Relaxed point defects in AgAl5Te2Se6 (P2)

Each is one defect in a periodic cell, named by the atoms that it adds and removes. Nearby atoms may have rearranged, and its site needn't be the most stable one. Unless it was free, the lattice is the bulk crystal's, which may come from another functional.

One Se vacancy (Ag4Al20Se23Te8, charge +2), loosely relaxed in r2SCAN+rVV10:
55
Lattice="0.0758 0 11.5378 0.0379 10.9516 5.7689 -11.4895 0 5.5926" pbc="T T T"
Al -2.769 0.055 2.757
Se -1.453 1.535 4.101
Se -4.334 3.864 4.267
Te -1.506 6.836 4.381
Ag -5.861 0.132 5.698
Al -2.863 2.486 5.709
Al 0.029 5.239 5.744
Al -5.73 5.266 5.656
Al -8.567 2.611 5.751
Te -4.062 6.863 6.962
Se -1.365 3.832 7.141
Se -1.39 9.596 7.14
Se -10.004 1.486 7.22
Se -7.049 3.902 7.175
Se -4.243 1.447 7.293
Al -8.586 5.258 8.516
Al -2.759 5.184 8.591
Al -5.194 8 8.947
Se -9.787 9.353 9.792
Se -7.276 1.454 9.869
Se -1.443 1.464 9.897
Se -10.003 3.886 9.953
Se -4.278 3.865 10.019
Se -4.095 9.671 10.025
Te -7.228 6.914 10.126
Te -1.471 6.891 10.127
Ag -5.39 0.325 11.112
Ag -0.022 10.934 11.407
Al -8.592 2.531 11.468
Al -2.813 2.515 11.495
Al -5.691 5.212 11.477
Al 0.057 5.312 11.534
Te -9.928 6.839 12.708
Te -4.174 6.84 12.811
Se -10.176 1.539 12.891
Se -7.095 3.85 12.904
Se -1.319 3.873 12.919
Se -7.258 9.492 12.927
Se -1.486 9.479 12.993
Se -4.215 1.47 13.075
Al -11.418 8.477 14.202
Al -8.55 5.27 14.308
Al -5.68 8.454 14.315
Al -8.588 10.944 14.294
Al -2.79 5.211 14.358
Al 0.053 8.425 14.39
Al -2.801 10.938 14.36
Al -9.295 0.574 14.822
Se -7.276 1.519 15.595
Se -4.062 9.407 15.736
Se -9.858 9.45 15.658
Se -9.969 3.92 15.79
Te -7.182 6.904 15.882
Ag -11.199 0.13 16.921
Te -9.852 6.897 18.495

One Se vacancy (Ag4Al20Se23Te8, charge -2), relaxed in r2SCAN+rVV10:
55
Lattice="0.0758 0 11.5378 0.0379 10.9516 5.7689 -11.4895 0 5.5926" pbc="T T T"
Al -2.847 0.087 2.834
Se -1.456 1.522 4.195
Se -4.267 3.889 4.258
Te -1.218 6.564 4.467
Ag -5.767 0.062 5.606
Al -8.521 2.578 5.594
Al -5.69 5.297 5.627
Ag -0.013 0.023 5.813
Al -2.854 2.535 5.794
Se -6.979 3.841 6.973
Te -4.171 6.921 7.017
Se -9.97 1.604 7.186
Se -1.482 9.581 7.237
Se -4.221 1.373 7.299
Se -1.469 3.864 7.289
Al -8.639 0.118 8.548
Al -2.874 5.29 8.626
Al -5.71 8.492 8.563
Al 0.044 8.456 8.621
Al -8.61 4.745 8.812
Se -1.438 1.457 9.94
Se -7.484 1.645 9.945
Se -9.865 9.511 9.866
Se -4.1 9.531 9.947
Te -7.19 6.906 10.033
Se -4.325 3.93 10.064
Te -1.457 6.892 10.193
Al -9.081 3.021 11.202
Ag -5.819 0.202 11.354
Al -11.123 4.746 11.434
Al -2.84 2.538 11.459
Al -5.747 5.344 11.465
Se -7.252 3.943 12.749
Te -9.969 6.849 12.699
Se -9.99 1.505 12.933
Se -1.337 3.884 12.868
Te -4.158 6.867 12.88
Se -4.204 1.498 13.047
Se -7.254 9.586 12.967
Se -1.431 9.389 13.114
Al -8.596 0.055 14.199
Al -8.545 5.337 14.266
Al -5.685 8.513 14.349
Al -2.703 5.235 14.395
Al -2.752 10.926 14.4
Se -7.165 1.475 15.519
Se -9.905 9.523 15.626
Se -9.96 3.922 15.693
Se -4.14 9.546 15.782
Te -7.186 6.927 15.865
Ag -11.334 0.103 17.116
Al -11.348 5.306 17.131
Te -9.761 6.725 18.577
Se -7.177 9.536 18.662
Al -11.295 8.308 20.044

One Se vacancy (Ag4Al20Se23Te8, charge -1, atomic moments summing to 0.4 μB), loosely relaxed in r2SCAN+rVV10:
55
Lattice="0.0758 0 11.5378 0.0379 10.9516 5.7689 -11.4895 0 5.5926" pbc="T T T"
Al -2.86 0.048 2.826
Se -1.439 1.473 4.172
Se -4.257 3.876 4.248
Te -1.209 6.557 4.47
Ag -5.744 0.062 5.622
Al -8.562 2.547 5.585
Al -5.668 5.293 5.608
Al -2.813 2.522 5.763
Se -6.987 3.817 6.956
Te -4.139 6.895 6.991
Se -10.018 1.626 7.193
Se -1.384 3.846 7.228
Se -1.483 9.55 7.231
Se -4.199 1.407 7.284
Al -8.55 4.956 8.547
Al -5.714 8.452 8.506
Al -2.8 0 8.643
Al -8.68 0.166 8.564
Al -2.816 5.26 8.589
Se -1.42 1.47 9.935
Se -7.566 1.793 9.94
Se -9.851 9.474 9.913
Se -4.147 9.495 9.928
Se -4.287 3.909 10.047
Te -7.218 6.83 10.017
Te -1.463 6.892 10.177
Ag -5.885 0.302 11.329
Al -11.044 4.787 11.37
Al -2.825 2.52 11.47
Al -9.085 2.879 11.457
Al -5.725 5.286 11.465
Ag -0.001 10.928 11.588
Te -9.92 6.847 12.7
Se -7.209 3.918 12.83
Se -1.336 3.885 12.883
Te -4.18 6.881 12.865
Se -4.203 1.481 13.047
Se -7.269 9.647 12.998
Se -10.081 1.423 13.064
Se -1.456 9.378 13.146
Al -11.431 8.45 14.21
Al -8.575 0.017 14.264
Al -8.519 5.35 14.3
Al -2.717 5.248 14.382
Al -5.695 8.545 14.353
Se -7.154 1.471 15.538
Se -9.89 9.522 15.634
Se -9.96 3.932 15.697
Se -4.184 9.609 15.796
Te -7.169 6.942 15.887
Ag -11.351 0.091 17.116
Al -11.383 5.294 17.112
Te -9.797 6.788 18.517
Se -7.183 9.553 18.647
Al -11.315 8.334 20.084

One Te vacancy (Ag4Al20Se24Te7, charge +2), loosely relaxed in r2SCAN+rVV10:
55
Lattice="0.0758 0 11.5378 0.0379 10.9516 5.7689 -11.4895 0 5.5926" pbc="T T T"
Al -2.766 0.167 2.894
Se -1.408 1.632 4.176
Se -4.312 3.93 4.274
Te -1.534 6.898 4.459
Al -5.777 5.32 5.635
Ag -5.684 0.123 5.691
Ag -0.045 0.086 5.769
Al -2.836 2.59 5.769
Al -0.011 5.327 5.849
Se -7.045 3.746 6.978
Te -4.308 6.869 7.123
Se -9.907 1.742 7.199
Se -4.177 1.466 7.323
Se -1.403 3.954 7.266
Se -1.454 9.649 7.253
Al -9.282 4.08 7.995
Al -5.383 9.073 8.038
Al -2.76 0 8.597
Al -8.521 0.105 8.599
Al -2.824 5.362 8.668
Se -1.382 1.512 9.869
Se -9.836 9.402 9.936
Se -4.119 9.594 9.899
Se -7.117 1.467 9.972
Se -4.328 3.885 10.01
Se -10.051 3.83 10.227
Te -1.434 7.002 10.164
Al -2.797 2.493 11.431
Al 0.06 5.311 11.445
Al -8.593 2.404 11.525
Al -5.396 4.949 11.837
Te -9.839 6.962 12.621
Te -4.174 6.957 12.802
Se -7.173 3.905 12.924
Se -1.385 3.934 12.859
Se -7.255 9.609 12.911
Se -4.185 1.497 13.042
Se -1.406 9.427 13.048
Se -10.033 1.431 13.068
Al -11.364 8.539 14.181
Al -8.596 5.376 14.292
Al -2.766 5.29 14.392
Al -5.737 8.546 14.361
Se -7.085 1.376 15.461
Se -9.999 3.905 15.634
Se -9.87 9.601 15.65
Se -4.096 9.516 15.74
Te -7.247 6.961 15.877
Ag -11.393 0.056 17.01
Al -8.401 2.538 16.955
Ag -5.677 10.816 17.411
Te -9.825 6.541 18.666
Se -7.408 9.34 18.685
Al -11.347 8.352 20.066
Al -8.583 10.922 20.07

One Te vacancy (Ag4Al20Se24Te7, charge -2), loosely relaxed in r2SCAN+rVV10:
55
Lattice="0.0758 0 11.5378 0.0379 10.9516 5.7689 -11.4895 0 5.5926" pbc="T T T"
Al -2.885 0.068 2.823
Se -1.449 1.517 4.113
Se -4.277 3.923 4.287
Te -1.541 6.86 4.413
Ag -5.727 0.068 5.615
Al -8.557 2.526 5.567
Ag 0.019 0.08 5.741
Al -2.82 2.53 5.715
Al -5.717 5.27 5.697
Se -7.084 3.799 7.004
Te -4.262 6.89 7.148
Se -9.934 1.475 7.156
Se -1.326 3.866 7.17
Se -1.52 9.548 7.223
Se -4.196 1.459 7.276
Al -8.563 0.03 8.516
Al -2.823 0.021 8.622
Al -2.808 5.242 8.574
Al -8.256 5.119 8.869
Al -5.667 8.14 9.213
Se -7.187 1.401 9.931
Se -1.538 1.561 9.951
Se -10.104 3.765 9.956
Se -4.378 4.066 9.957
Se -9.909 9.484 9.951
Te -1.384 6.862 10.148
Se -3.953 9.548 10.094
Al -6.228 5.848 10.533
Al -11.445 5.233 11.304
Ag 0.028 0.136 11.483
Al -8.578 2.55 11.455
Al -2.982 2.663 11.454
Se -7.12 4.184 12.544
Te -9.899 6.892 12.628
Te -4.311 6.801 12.715
Se -1.395 3.92 12.889
Se -7.204 9.521 12.919
Se -9.866 1.348 13.009
Se -4.256 1.494 13.055
Se -1.408 9.504 13.072
Al -8.497 5.281 14.209
Al -11.427 8.474 14.176
Al -2.867 5.334 14.29
Al -5.614 8.417 14.281
Se -7.11 1.494 15.519
Se -9.877 9.501 15.61
Se -9.962 3.913 15.678
Se -4.125 9.512 15.743
Te -7.183 6.889 15.858
Al -11.332 5.288 17.171
Ag -5.768 10.824 17.375
Te -9.774 6.734 18.688
Se -7.011 9.234 19.097
Al -11.345 8.4 20.049
Al -8.432 10.857 20.11

One Te vacancy (Ag4Al20Se24Te7, charge +3, atomic moments summing to 0.7 μB), relaxed in r2SCAN+rVV10:
55
Lattice="0.0758 0 11.5378 0.0379 10.9516 5.7689 -11.4895 0 5.5926" pbc="T T T"
Al -2.742 0.22 2.864
Se -1.379 1.643 4.179
Se -4.318 3.928 4.283
Te -1.55 6.892 4.464
Al -5.777 5.334 5.64
Ag -5.689 0.144 5.683
Ag -0.039 0.07 5.767
Al -2.825 2.595 5.762
Al -0.018 5.325 5.85
Se -7.048 3.731 6.951
Te -4.291 6.883 7.124
Se -9.938 1.764 7.203
Se -1.472 9.654 7.243
Se -4.147 1.398 7.32
Se -1.405 3.947 7.282
Al -9.269 4.086 8.008
Al -5.365 9.096 8.021
Al -8.543 0.178 8.613
Al -2.823 5.375 8.674
Se -1.389 1.495 9.881
Se -4.104 9.669 9.892
Se -7.102 1.491 9.982
Se -4.336 3.896 9.999
Se -9.83 9.356 9.951
Se -10.029 3.843 10.245
Te -1.433 7.021 10.167
Al -2.814 2.513 11.421
Al 0.058 5.311 11.439
Al -8.576 2.417 11.542
Al -5.413 4.945 11.833
Te -9.842 6.973 12.625
Se -1.397 3.941 12.85
Te -4.189 6.96 12.792
Se -7.258 9.686 12.924
Se -4.198 1.522 13.039
Se -7.162 3.885 12.969
Se -10.021 1.392 13.064
Se -1.377 9.418 13.056
Al -11.367 8.555 14.176
Al -8.603 5.374 14.289
Al -2.776 5.291 14.388
Al -5.74 8.54 14.363
Al -2.701 10.9 14.401
Se -7.12 1.313 15.468
Se -10.018 3.89 15.609
Se -9.852 9.618 15.637
Se -4.108 9.497 15.757
Te -7.262 6.966 15.871
Al -8.434 2.537 16.949
Ag -11.385 0.016 16.984
Ag -5.68 10.826 17.418
Te -9.814 6.528 18.658
Se -7.398 9.307 18.667
Al -11.337 8.307 20.073
Al -8.595 10.852 20.052

One Te vacancy (Ag4Al20Se24Te7, charge +1, atomic moments summing to 0.4 μB), loosely relaxed in r2SCAN+rVV10:
55
Lattice="0.0758 0 11.5378 0.0379 10.9516 5.7689 -11.4895 0 5.5926" pbc="T T T"
Al -2.762 0.197 2.887
Se -1.427 1.67 4.176
Se -4.352 3.944 4.311
Ag -5.685 0.09 5.731
Al -5.801 5.335 5.657
Ag -0.056 0.115 5.762
Al -2.859 2.622 5.777
Al -0.046 5.339 5.815
Se -7.08 3.758 6.99
Te -4.304 6.869 7.13
Se -9.923 1.741 7.207
Se -4.185 1.472 7.329
Se -1.41 3.972 7.264
Se -1.463 9.66 7.254
Al -9.321 4.093 7.994
Al -5.342 9.123 7.984
Al -2.761 0.001 8.59
Al -8.536 0.117 8.62
Al -2.846 5.346 8.7
Se -1.332 1.475 9.837
Se -9.866 9.378 9.915
Se -4.117 9.632 9.879
Se -7.121 1.472 9.982
Se -4.296 3.905 10.052
Se -10.035 3.848 10.241
Te -1.427 7.008 10.156
Al -2.744 2.523 11.357
Al -8.555 2.446 11.559
Al -4.967 4.588 12.306
Te -9.869 6.955 12.615
Te -4.24 7.063 12.717
Se -1.329 3.933 12.82
Se -7.185 3.934 12.926
Se -7.29 9.613 12.938
Se -4.158 1.511 12.975
Se -1.411 9.44 13.029
Se -10.023 1.426 13.053
Al -2.926 5.267 14.21
Al -11.371 8.537 14.175
Al -8.569 5.371 14.265
Al -5.721 8.54 14.339
Se -7.102 1.335 15.501
Se -9.986 3.918 15.622
Se -4.108 9.538 15.74
Se -9.893 9.609 15.657
Te -1.523 6.814 15.903
Te -7.254 6.972 15.872
Ag -11.377 0.045 17.027
Al -8.415 2.54 16.96
Al -11.407 5.319 17.019
Ag -5.691 10.812 17.416
Te -9.818 6.56 18.655
Se -7.413 9.334 18.699
Al -11.393 8.327 20.059
Al -8.597 10.913 20.075

One Te vacancy (Ag4Al20Se24Te7, charge -1, atomic moments summing to 0.4 μB), relaxed in r2SCAN+rVV10:
55
Lattice="0.0758 0 11.5378 0.0379 10.9516 5.7689 -11.4895 0 5.5926" pbc="T T T"
Al -2.882 0.041 2.825
Se -1.448 1.485 4.126
Se -4.293 3.92 4.275
Ag -5.729 0.085 5.625
Al -8.561 2.539 5.613
Al -2.826 2.521 5.708
Al 0.029 5.25 5.699
Al -5.72 5.278 5.687
Ag 0.038 0.066 5.756
Se -7.078 3.85 7.068
Se -9.958 1.497 7.183
Se -1.32 3.855 7.154
Te -4.233 6.873 7.15
Se -1.515 9.527 7.23
Se -4.207 1.469 7.277
Al -8.581 0.034 8.515
Al -2.831 0.021 8.611
Al -2.77 5.225 8.595
Al -8.278 5.212 8.835
Al -5.659 8.194 9.034
Se -7.173 1.39 9.912
Se -1.521 1.542 9.937
Se -10.037 3.825 9.953
Se -4.347 4.026 9.968
Se -9.913 9.494 9.963
Se -4 9.515 10.094
Te -1.375 6.86 10.169
Al -6.141 5.712 10.712
Al -8.563 2.515 11.445
Ag 0.026 0.14 11.508
Al -2.951 2.61 11.465
Se -7.098 4.114 12.587
Te -4.34 6.844 12.646
Te -9.893 6.886 12.616
Se -1.4 3.915 12.896
Se -7.236 9.531 12.897
Se -9.881 1.378 13.016
Se -4.251 1.473 13.066
Se -1.42 9.5 13.06
Al -8.509 5.276 14.21
Al -11.413 8.464 14.185
Al -2.901 5.316 14.252
Al -5.66 8.439 14.264
Se -7.112 1.525 15.547
Se -9.867 9.493 15.619
Se -9.952 3.913 15.707
Se -4.133 9.487 15.715
Te -7.19 6.887 15.847
Te -1.493 6.855 15.911
Al -11.324 5.284 17.187
Ag -5.736 10.831 17.344
Te -9.763 6.774 18.69
Se -7.068 9.278 19.047
Al -11.359 8.429 20.059
Al -8.457 10.902 20.138

One Al vacancy (Ag4Al19Se24Te8, charge -3), loosely relaxed in r2SCAN+rVV10:
55
Lattice="0.0758 0 11.5378 0.0379 10.9516 5.7689 -11.4895 0 5.5926" pbc="T T T"
Al -2.866 0.028 2.845
Se -1.472 1.474 4.157
Se -4.247 3.902 4.23
Te -1.491 6.881 4.416
Ag -5.714 0.067 5.636
Al -8.46 2.605 5.64
Al -2.845 2.534 5.73
Al -5.732 5.204 5.655
Ag 0.03 0.052 5.767
Al 0.032 5.205 5.775
Se -7.05 3.894 7.008
Te -4.221 6.875 7.039
Se -9.93 1.52 7.152
Se -1.426 3.897 7.221
Se -4.217 1.462 7.298
Se -1.471 9.546 7.254
Al -8.591 0.091 8.526
Al -2.813 0.018 8.606
Al -2.888 5.271 8.609
Al -5.761 8.371 8.691
Se -9.934 9.456 9.844
Se -7.266 1.536 9.893
Se -1.441 1.471 9.94
Se -10.122 3.9 10.028
Te -7.281 6.79 10.005
Se -4.102 9.489 9.966
Se -4.294 3.908 10.078
Te -1.462 6.855 10.163
Ag -5.737 0.092 11.417
Al -8.733 2.607 11.411
Al -5.792 5.352 11.403
Al -2.812 2.557 11.495
Te -9.955 6.889 12.727
Te -4.173 6.845 12.833
Se -7.128 3.906 12.861
Se -1.31 3.899 12.897
Se -7.223 9.558 12.949
Se -9.965 1.419 13.028
Se -1.478 9.493 13.028
Se -4.181 1.469 13.052
Al -8.549 5.293 14.283
Al -11.431 8.462 14.264
Al -5.673 8.465 14.326
Al -2.718 5.268 14.365
Se -7.153 1.434 15.55
Se -9.851 9.523 15.64
Se -9.965 3.905 15.706
Se -4.114 9.521 15.737
Te -7.165 6.895 15.856
Ag -11.35 0.08 17.101
Al -11.318 5.348 17.153
Te -9.818 6.753 18.587
Se -7.132 9.489 18.727
Al -11.332 8.347 19.892
Al -8.511 10.916 20.056

One Al vacancy (Ag4Al19Se24Te8, charge -2, atomic moments summing to 0.6 μB), relaxed in r2SCAN+rVV10:
55
Lattice="0.0758 0 11.5378 0.0379 10.9516 5.7689 -11.4895 0 5.5926" pbc="T T T"
Al -2.853 0.032 2.842
Se -1.462 1.48 4.151
Se -4.242 3.902 4.233
Te -1.483 6.884 4.401
Ag -5.719 0.058 5.648
Al -8.45 2.595 5.649
Al -2.843 2.524 5.732
Al -5.731 5.193 5.659
Ag 0.033 0.05 5.755
Al 0.035 5.202 5.776
Se -7.052 3.891 7.023
Te -4.215 6.879 7.037
Se -9.933 1.509 7.153
Se -1.423 3.897 7.22
Se -1.47 9.532 7.25
Se -4.224 1.46 7.301
Al -8.594 0.085 8.529
Al -2.822 0.021 8.609
Al -2.874 5.273 8.616
Al -5.747 8.406 8.682
Se -9.904 9.465 9.844
Se -7.263 1.516 9.899
Se -1.434 1.462 9.937
Se -10.126 3.905 10.007
Te -7.295 6.819 9.995
Se -4.096 9.497 9.969
Se -4.294 3.908 10.068
Te -1.456 6.869 10.176
Ag -5.738 0.08 11.426
Al -8.738 2.609 11.395
Al -5.787 5.343 11.397
Al -2.81 2.55 11.489
Te -9.944 6.884 12.722
Se -7.133 3.903 12.843
Te -4.188 6.854 12.83
Se -1.304 3.895 12.905
Se -7.238 9.543 12.943
Se -9.986 1.44 13.019
Se -1.487 9.499 13.014
Se -4.186 1.463 13.053
Al -8.552 0.015 14.284
Al -8.55 5.28 14.279
Al -11.423 8.462 14.262
Al -5.689 8.466 14.335
Al -2.732 5.269 14.354
Se -7.13 1.446 15.55
Se -9.959 3.896 15.714
Se -9.841 9.5 15.657
Se -4.119 9.508 15.743
Te -7.185 6.882 15.87
Ag -11.351 0.071 17.108
Al -11.326 5.331 17.138
Te -9.795 6.741 18.636
Se -7.169 9.483 18.719
Al -11.341 8.406 19.9

One interstitial Se atom (Ag4Al20Se25Te8, charge -2), relaxed in r2SCAN+rVV10:
57
Lattice="0.0758 0 11.5378 0.0379 10.9516 5.7689 -11.4895 0 5.5926" pbc="T T T"
Al -2.775 0.04 2.87
Se -1.457 1.547 4.221
Se -4.354 3.831 4.23
Te -1.259 6.665 4.369
Ag -5.819 0.026 5.588
Al -8.594 2.532 5.736
Al -2.975 2.488 5.769
Te -4.16 6.903 6.968
Se -7.033 3.924 7.08
Se -9.99 1.384 7.209
Se -1.653 3.906 7.178
Se -1.508 9.502 7.237
Se -4.326 1.357 7.314
Al -8.441 5.517 8.292
Al -2.93 5.272 8.595
Al -5.518 8.43 8.632
Al 0.051 8.355 8.566
Se -9.84 4.083 9.521
Se -7.23 1.308 9.874
Se -1.449 1.358 9.886
Se -4.254 3.819 10.017
Te -1.469 6.825 10.14
Te -7.052 6.865 10.095
Se -4.014 9.533 10.052
Se -9.752 9.13 10.308
Al -8.451 2.877 11.081
Ag -0.461 10.512 11.298
Al -11.276 4.953 11.396
Al -5.552 5.238 11.449
Ag -5.705 0.005 11.547
Al -2.755 2.474 11.47
Se -10.153 3.068 12.682
Se -6.863 3.767 12.729
Te -9.918 6.766 12.721
Se -1.335 3.854 12.936
Te -4.097 6.822 12.857
Se -7.22 9.443 12.933
Se -4.12 1.433 13.068
Se -10.246 0.09 13.185
Se -1.666 9.215 13.21
Al -8.818 4.751 13.965
Al -8.583 10.888 14.273
Al -5.726 8.318 14.364
Al -2.887 10.865 14.413
Al -2.707 5.224 14.472
Se -7.241 1.517 15.581
Te -7.278 6.616 15.64
Se -9.933 9.425 15.584
Se -4.206 9.405 15.799
Se -10.053 3.858 15.956
Al -5.649 5.296 17.114
Al -11.412 5.344 17.244
Te -9.833 7.083 18.358
Se -7.077 9.436 18.893
Al -11.02 9.023 19.879
Al -8.473 10.645 20.427
Ag -11.324 10.926 22.792

One interstitial Se atom (Ag4Al20Se25Te8, charge -1, atomic moments summing to 0.6 μB), loosely relaxed in r2SCAN+rVV10:
57
Lattice="0.0758 0 11.5378 0.0379 10.9516 5.7689 -11.4895 0 5.5926" pbc="T T T"
Al -2.787 0.022 2.847
Se -1.473 1.528 4.204
Se -4.364 3.834 4.225
Te -1.265 6.69 4.371
Al -5.737 5.277 5.596
Al -2.999 2.466 5.747
Al -8.608 2.533 5.769
Te -4.153 6.892 6.945
Se -7.068 3.933 7.114
Se -10.017 1.374 7.22
Se -1.649 3.859 7.172
Se -1.501 9.49 7.218
Se -4.361 1.363 7.303
Al -8.489 5.509 8.34
Al -2.926 5.262 8.581
Al 0.041 8.327 8.554
Al -5.515 8.395 8.624
Se -9.877 4.03 9.575
Se -7.213 1.286 9.858
Se -1.458 1.376 9.869
Se -4.253 3.821 10.015
Se -4.022 9.519 10.037
Te -1.486 6.829 10.134
Te -7.07 6.869 10.107
Se -9.746 9.199 10.281
Al -8.428 2.828 11.089
Ag -0.402 10.535 11.268
Al -11.353 4.936 11.384
Al -5.543 5.251 11.444
Ag -5.787 10.94 11.355
Al -2.753 2.488 11.475
Al 0.054 5.368 11.666
Se -6.869 3.775 12.725
Te -9.925 6.685 12.723
Se -10.098 2.994 12.75
Te -4.089 6.843 12.853
Se -7.249 9.418 12.918
Se -10.071 0.173 13.035
Se -1.337 3.862 12.954
Se -4.125 1.437 13.061
Se -1.633 9.297 13.199
Al -8.745 4.763 14.066
Al -5.737 8.316 14.349
Al -8.589 10.88 14.261
Al -2.926 10.895 14.417
Al -2.717 5.238 14.474
Se -7.214 1.559 15.608
Se -9.921 9.389 15.569
Te -7.283 6.621 15.66
Se -4.208 9.393 15.786
Se -10.061 3.871 15.993
Ag -5.653 10.948 17.31
Te -9.854 7.104 18.39
Se -7.071 9.429 18.882
Al -11.037 9.1 19.885
Al -8.379 10.678 20.446
Ag -11.351 10.942 22.767

One interstitial Te atom (Ag4Al20Se24Te9, charge -2), loosely relaxed in r2SCAN+rVV10:
57
Lattice="0.0758 0 11.5378 0.0379 10.9516 5.7689 -11.4895 0 5.5926" pbc="T T T"
Al -2.812 0.046 2.861
Se -1.488 1.559 4.187
Se -4.354 3.875 4.221
Te -1.272 6.743 4.382
Al -5.725 5.311 5.595
Al -2.989 2.499 5.749
Al -8.566 2.532 5.767
Te -4.155 6.907 6.98
Se -7.017 3.934 7.105
Se -1.664 3.932 7.132
Se -10 1.398 7.215
Se -1.536 9.518 7.229
Se -4.319 1.388 7.328
Al -8.447 5.518 8.299
Al -2.931 5.26 8.599
Al 0.024 8.377 8.561
Al -5.521 8.412 8.653
Se -9.862 4.096 9.525
Se -7.253 1.334 9.89
Se -1.465 1.377 9.922
Se -4.265 3.82 10.024
Te -1.459 6.805 10.137
Te -7.069 6.86 10.117
Se -4.008 9.519 10.059
Se -9.743 9.128 10.345
Al -8.463 2.906 11.106
Ag -0.595 10.472 11.245
Al -11.263 5.028 11.392
Ag -5.741 10.94 11.416
Al -2.79 2.478 11.496
Al -5.561 5.233 11.461
Ag -5.758 0 11.555
Se -10.136 3.2 12.714
Te -9.91 6.817 12.744
Se -6.857 3.776 12.759
Te -4.122 6.846 12.85
Se -1.353 3.868 12.951
Se -7.239 9.453 12.965
Se -4.169 1.435 13.077
Te -10.338 0.184 13.165
Se -1.735 9.192 13.212
Al -8.773 4.83 14.013
Al -8.61 10.905 14.295
Al -5.724 8.345 14.381
Al -2.887 10.882 14.422
Al -2.711 5.273 14.459
Se -7.171 1.52 15.647
Se -9.975 9.443 15.588
Te -7.279 6.655 15.675
Se -4.212 9.433 15.82
Se -10.011 3.857 15.976
Al -11.4 5.324 17.246
Te -9.841 7.078 18.363
Se -7.086 9.431 18.934
Al -11.102 8.888 19.964
Al -8.421 10.658 20.511
Ag -11.323 10.926 22.796

One interstitial Te atom (Ag4Al20Se24Te9, charge -1, atomic moments summing to 0.6 μB), loosely relaxed in r2SCAN+rVV10:
57
Lattice="0.0758 0 11.5378 0.0379 10.9516 5.7689 -11.4895 0 5.5926" pbc="T T T"
Al -2.814 0.029 2.83
Se -1.488 1.533 4.167
Se -4.356 3.881 4.214
Te -1.293 6.763 4.409
Al -5.736 5.29 5.616
Al -3 2.475 5.715
Al -8.6 2.542 5.8
Te -4.158 6.892 6.974
Se -7.057 3.941 7.137
Se -1.637 3.882 7.111
Se -10.029 1.389 7.233
Se -1.529 9.493 7.207
Se -4.342 1.39 7.302
Al -8.487 5.514 8.353
Al 0.019 8.342 8.542
Al -2.905 5.248 8.575
Al -5.521 8.396 8.651
Se -9.895 4.05 9.583
Se -7.239 1.325 9.869
Se -1.46 1.397 9.888
Se -4.248 3.827 10.01
Se -4.018 9.528 10.046
Te -1.484 6.82 10.13
Te -7.077 6.87 10.128
Se -9.749 9.186 10.32
Al -8.434 2.868 11.124
Ag -0.534 10.462 11.206
Al -11.311 4.996 11.396
Al -5.534 5.254 11.447
Ag -5.777 10.936 11.386
Ag -5.738 0.012 11.547
Al -2.767 2.5 11.488
Al 0.063 5.372 11.669
Se -6.842 3.8 12.748
Te -9.908 6.73 12.75
Se -10.071 3.103 12.802
Te -4.105 6.88 12.84
Se -7.258 9.443 12.949
Te -10.237 0.268 13.048
Se -1.345 3.893 12.967
Se -4.152 1.447 13.058
Se -1.698 9.256 13.199
Al -8.703 4.828 14.103
Al -8.613 10.898 14.288
Al -5.732 8.349 14.367
Al -2.918 10.909 14.422
Al -2.727 5.294 14.45
Se -9.953 9.388 15.566
Se -7.196 1.567 15.65
Te -7.279 6.663 15.699
Se -4.212 9.429 15.806
Se -10.028 3.894 16.016
Te -9.86 7.113 18.409
Se -7.075 9.437 18.92
Al -11.201 8.812 20.063
Al -8.363 10.672 20.509
Ag -11.356 10.95 22.784

One interstitial Ag atom (Ag5Al20Se24Te8, charge +1), loosely relaxed in r2SCAN+rVV10:
57
Lattice="0.0758 0 11.5378 0.0379 10.9516 5.7689 -11.4895 0 5.5926" pbc="T T T"
Al -2.864 0.027 2.837
Se -1.464 1.505 4.116
Se -4.292 3.858 4.278
Te -1.559 6.866 4.453
Al -8.607 2.536 5.642
Ag -5.729 0.054 5.664
Al -2.833 2.494 5.726
Al -5.681 5.219 5.706
Al 0.019 5.262 5.764
Ag -0.082 0.195 5.873
Se -7.123 3.875 7.095
Te -4.209 6.875 7.052
Se -10.014 1.507 7.188
Se -1.363 3.867 7.181
Se -1.533 9.517 7.202
Se -4.236 1.471 7.296
Al -8.57 0.084 8.458
Al -2.829 0.04 8.609
Al -8.555 5.184 8.577
Al -2.821 5.244 8.597
Al -5.668 8.439 8.622
Al 0.008 8.437 8.592
Se -7.191 1.497 9.802
Se -1.426 1.483 9.91
Se -9.861 9.474 9.896
Se -10.045 3.849 9.981
Se -4.269 3.873 10.021
Se -4.097 9.492 10.006
Te -7.242 6.881 10.093
Te -1.473 6.891 10.161
Ag -5.557 0.183 11.312
Al -8.571 2.488 11.407
Al -5.679 5.259 11.42
Al -2.816 2.503 11.49
Al 0.02 5.231 11.478
Te -9.916 6.87 12.714
Se -7.075 3.843 12.819
Te -4.116 6.854 12.762
Se -1.336 3.857 12.924
Se -7.255 9.492 12.919
Se -9.954 1.503 13.017
Se -1.475 9.495 13.031
Se -4.193 1.503 13.09
Al -8.577 5.18 14.213
Al -5.601 8.499 14.243
Al -8.572 0.088 14.357
Al -2.783 5.238 14.366
Al 0.024 8.509 14.524
Se -7.132 1.518 15.621
Se -10.041 9.715 15.558
Se -9.992 3.887 15.718
Te -7.031 6.727 15.673
Se -4.077 9.469 15.726
Ag -11.409 0.063 17.089
Ag -8.537 8.39 17.185
Te -10.057 6.723 18.679
Se -7.019 9.731 18.787
